Relaxed structures: R-3m Ba3Nb2O8(01-12) on R-3m Cs2O(10-14)

2 cells of Ba3Nb2O8(01-12) on 3 of Cs2O(10-14), with [01-1-1] along [20-2-1]; the film is strained by +3.8% and +1.3% in the plane and −1.7% along its normal. The learned potential PET-MAD placed the film on the substrate, for up to three pairs of terminations. DFT then relaxed up to 6 Å on each side of the interface, with the rest of the substrate held and the rest of the film rigid, and the same atoms of each slab alone.

The interface (24 Ba, 42 Cs, 16 Nb and 85 O atoms), relaxed in r2SCAN+rVV10:
167
Lattice="0 8.0178 0 -12.464 0 0 0 0 51.2" pbc="T T F"
Cs -10.406 0.737 6.532
Cs -6.251 0.737 6.532
Cs -2.096 0.737 6.532
Cs -10.395 4.386 6.839
Cs -6.24 4.386 6.839
Cs -2.086 4.386 6.839
O -8.333 2.345 7.207
O -4.178 2.345 7.207
O -0.023 2.345 7.207
O -10.39 5.192 9.556
O -6.236 5.192 9.556
O -2.081 5.192 9.556
Cs -8.314 7.126 9.629
Cs -4.16 7.126 9.629
Cs -0.005 7.126 9.629
Cs -12.462 3.229 9.79
Cs -8.308 3.229 9.79
Cs -4.153 3.229 9.79
Cs -10.387 5.491 12.449
Cs -6.232 5.491 12.449
Cs -2.077 5.491 12.449
O -8.309 7.424 12.502
O -4.155 7.424 12.502
O 0 7.424 12.502
Cs -10.387 1.339 12.555
Cs -6.232 1.339 12.555
Cs -2.077 1.339 12.555
Cs -8.309 7.644 15.332
Cs -4.155 7.644 15.332
Cs 0 7.644 15.332
O -10.387 1.559 15.385
O -6.232 1.559 15.385
O -2.077 1.559 15.385
Cs -8.309 3.492 15.438
Cs -4.155 3.492 15.438
Cs 0 3.492 15.438
Cs -10.387 1.779 18.215
Cs -6.232 1.779 18.215
Cs -2.077 1.779 18.215
O -8.309 3.712 18.268
O -4.155 3.712 18.268
O 0 3.712 18.268
Cs -10.387 5.645 18.321
Cs -6.232 5.645 18.321
Cs -2.077 5.645 18.321
Cs -8.339 7.842 20.813
Cs -0.075 3.979 21.013
Cs -8.157 3.874 21.123
Cs -4.138 4.09 21.07
O -6.077 6.043 21.093
O -2.017 6.097 21.139
O -10.389 5.825 21.259
Cs -4.189 7.993 21.487
Cs -12.28 7.821 21.671
O -7.615 1.276 23.016
Cs -6.786 6.665 23.769
Cs -10.478 5.183 23.917
Cs -2.251 5.884 23.979
Cs -5.867 2.504 24.478
O -12.075 7.454 24.612
O -4.379 0.021 24.693
Cs -9.487 1.276 24.938
Cs -1.885 1.41 25.341
O -8.906 6.493 26.142
O -9.103 3.639 26.765
O -2.805 3.838 26.822
O -2.046 6.746 26.784
Ba -11.642 7.194 26.84
Ba -4.819 7.316 26.836
Nb -8.407 5.229 27.374
O -6.54 5.186 27.684
Nb -2.068 5.224 27.791
O -6.557 0.973 28.151
O -0.384 1.209 28.219
O -9.73 0.666 28.473
O -0.321 5.06 28.453
O -3.507 0.868 28.571
Ba -4.938 3.183 28.601
Ba -10.939 3.089 28.719
O -9.394 5.496 28.943
O -3.32 5.466 29.145
Nb -8.069 0.97 29.247
Nb -1.837 1.063 29.377
O -8.211 2.599 30.115
Ba -11.161 7.093 30.355
Ba -5.017 7.127 30.421
O -1.958 2.54 30.476
O -1.524 7.648 30.509
O -7.801 7.688 30.551
O -11.236 4.443 31.035
O -5.21 4.387 30.971
Ba -8.097 4.993 31.259
Ba -1.778 5.014 31.332
O -11.165 1.473 31.375
O -4.99 1.428 31.476
Nb -11.215 3.076 32.27
Nb -4.983 3.076 32.27
O -9.689 6.6 32.935
O -6.512 6.6 32.94
O -3.457 6.6 32.935
O -0.28 6.6 32.94
Ba -8.098 0.91 33.13
Ba -1.866 0.91 33.13
O -9.694 3.229 33.336
O -6.515 3.241 33.315
O -3.462 3.229 33.336
O -0.283 3.241 33.315
Nb -11.215 6.759 33.991
Nb -4.983 6.759 33.991
O -11.216 0.37 34.852
O -4.984 0.37 34.852
Ba -8.099 4.777 34.969
Ba -1.867 4.777 34.969
O -11.213 5.413 35.255
O -4.981 5.413 35.255
O -8.086 2.115 35.602
O -1.854 2.115 35.602
Ba -11.215 2.751 35.888
Ba -4.983 2.751 35.888
O -8.1 7.157 36.006
O -1.868 7.157 36.006
Nb -8.099 0.769 36.867
Nb -1.867 0.769 36.867
O -9.628 4.293 37.536
O -6.573 4.293 37.531
O -3.396 4.293 37.536
O -0.341 4.293 37.531
Ba -11.214 6.62 37.726
Ba -4.982 6.62 37.726
O -9.631 0.933 37.911
O -6.578 0.922 37.932
O -3.399 0.933 37.911
O -0.346 0.922 37.932
Nb -8.099 4.451 38.587
Nb -1.867 4.451 38.587
O -8.054 6.081 39.43
O -1.822 6.081 39.43
Ba -11.236 2.508 39.56
Ba -5.004 2.508 39.56
O -8.155 3.126 39.883
O -1.923 3.126 39.883
O -10.91 7.84 40.248
O -4.678 7.84 40.248
Ba -8.137 0.417 40.453
Ba -1.905 0.417 40.453
O -11.25 4.962 40.54
O -5.018 4.962 40.54
Nb -11.107 6.52 41.53
Nb -4.875 6.52 41.53
O -6.282 1.979 41.92
O -0.05 1.979 41.92
Ba -7.832 4.444 42.197
Ba -1.6 4.444 42.197
O -6.535 6.879 42.334
O -0.303 6.879 42.334
O -9.502 6.664 42.491
O -3.27 6.664 42.491
O -9.452 2.16 42.811
O -3.22 2.16 42.811
Nb -11.294 2.433 43.279
Nb -5.062 2.433 43.279
O -11.75 4.18 43.538
O -5.518 4.18 43.538
Ba -7.869 0.346 43.949
Ba -1.637 0.346 43.949
O -11.875 1.376 44.658
O -5.643 1.376 44.658

The strained slab of R-3m Ba3Nb2O8(01-12) alone (24 Ba, 16 Nb and 64 O atoms), relaxed in r2SCAN+rVV10:
104
Lattice="0 8.0178 0 -12.464 0 0 0 0 32" pbc="T T F"
O -7.419 6.196 6.769
O -1.187 6.196 6.769
Ba -11.411 7.229 7.455
Ba -5.178 7.229 7.455
O -7.556 3.393 7.865
O -1.324 3.393 7.865
Nb -7.997 5.137 8.145
Nb -1.764 5.137 8.145
O -9.835 5.407 8.623
O -3.603 5.407 8.623
O -9.797 0.89 8.925
O -3.565 0.89 8.925
O -6.532 0.677 9.079
O -0.3 0.677 9.079
Ba -11.475 3.117 9.239
Ba -5.243 3.118 9.239
O -6.778 5.577 9.505
O -0.546 5.577 9.506
Nb -8.191 1.026 9.883
Nb -1.959 1.026 9.883
O -8.045 2.584 10.871
O -1.813 2.584 10.871
Ba -11.167 7.136 10.954
Ba -4.935 7.136 10.954
O -8.384 7.723 11.163
O -2.152 7.723 11.163
O -11.131 4.428 11.55
O -4.899 4.428 11.55
Ba -8.077 5.042 11.859
Ba -1.845 5.042 11.859
O -11.253 1.473 11.985
O -5.021 1.473 11.985
Nb -11.207 3.094 12.833
Nb -4.974 3.094 12.833
O -9.681 6.618 13.498
O -6.504 6.618 13.502
O -3.449 6.618 13.498
O -0.272 6.618 13.502
Ba -8.09 0.927 13.693
Ba -1.858 0.927 13.693
O -9.686 3.247 13.899
O -3.454 3.247 13.899
O -6.507 3.259 13.878
O -0.275 3.259 13.878
Nb -11.207 6.777 14.554
Nb -4.975 6.777 14.554
O -11.208 0.388 15.415
O -4.976 0.388 15.415
Ba -8.091 4.795 15.532
Ba -1.859 4.795 15.532
O -11.205 5.43 15.818
O -4.973 5.43 15.818
O -8.078 2.133 16.165
O -1.846 2.133 16.165
Ba -11.207 2.769 16.451
Ba -4.975 2.769 16.451
O -8.092 7.175 16.569
O -1.86 7.175 16.569
Nb -8.091 0.786 17.429
Nb -1.859 0.786 17.429
O -9.62 4.311 18.099
O -6.565 4.31 18.094
O -3.388 4.311 18.099
O -0.333 4.31 18.094
Ba -11.206 6.638 18.289
Ba -4.974 6.638 18.289
O -6.57 0.939 18.495
O -0.338 0.939 18.495
O -9.623 0.951 18.474
O -3.391 0.951 18.474
Nb -8.091 4.469 19.15
Nb -1.859 4.469 19.15
O -8.046 6.099 19.992
O -1.814 6.099 19.992
Ba -11.228 2.526 20.123
Ba -4.996 2.526 20.123
O -8.147 3.143 20.446
O -1.915 3.143 20.446
O -10.902 7.857 20.81
O -4.67 7.857 20.81
Ba -8.129 0.434 21.016
Ba -1.897 0.434 21.016
O -11.242 4.98 21.103
O -5.01 4.98 21.103
Nb -11.099 6.538 22.093
Nb -4.867 6.538 22.093
O -6.274 1.997 22.482
O -0.042 1.997 22.482
Ba -7.824 4.462 22.76
Ba -1.592 4.462 22.76
O -6.527 6.897 22.897
O -0.294 6.897 22.897
O -9.494 6.682 23.054
O -3.262 6.682 23.054
O -9.444 2.178 23.374
O -3.212 2.178 23.374
Nb -11.286 2.451 23.841
Nb -5.054 2.451 23.841
O -11.742 4.198 24.101
O -5.51 4.198 24.101
Ba -7.861 0.363 24.511
Ba -1.629 0.363 24.511
O -11.867 1.394 25.221
O -5.635 1.394 25.221
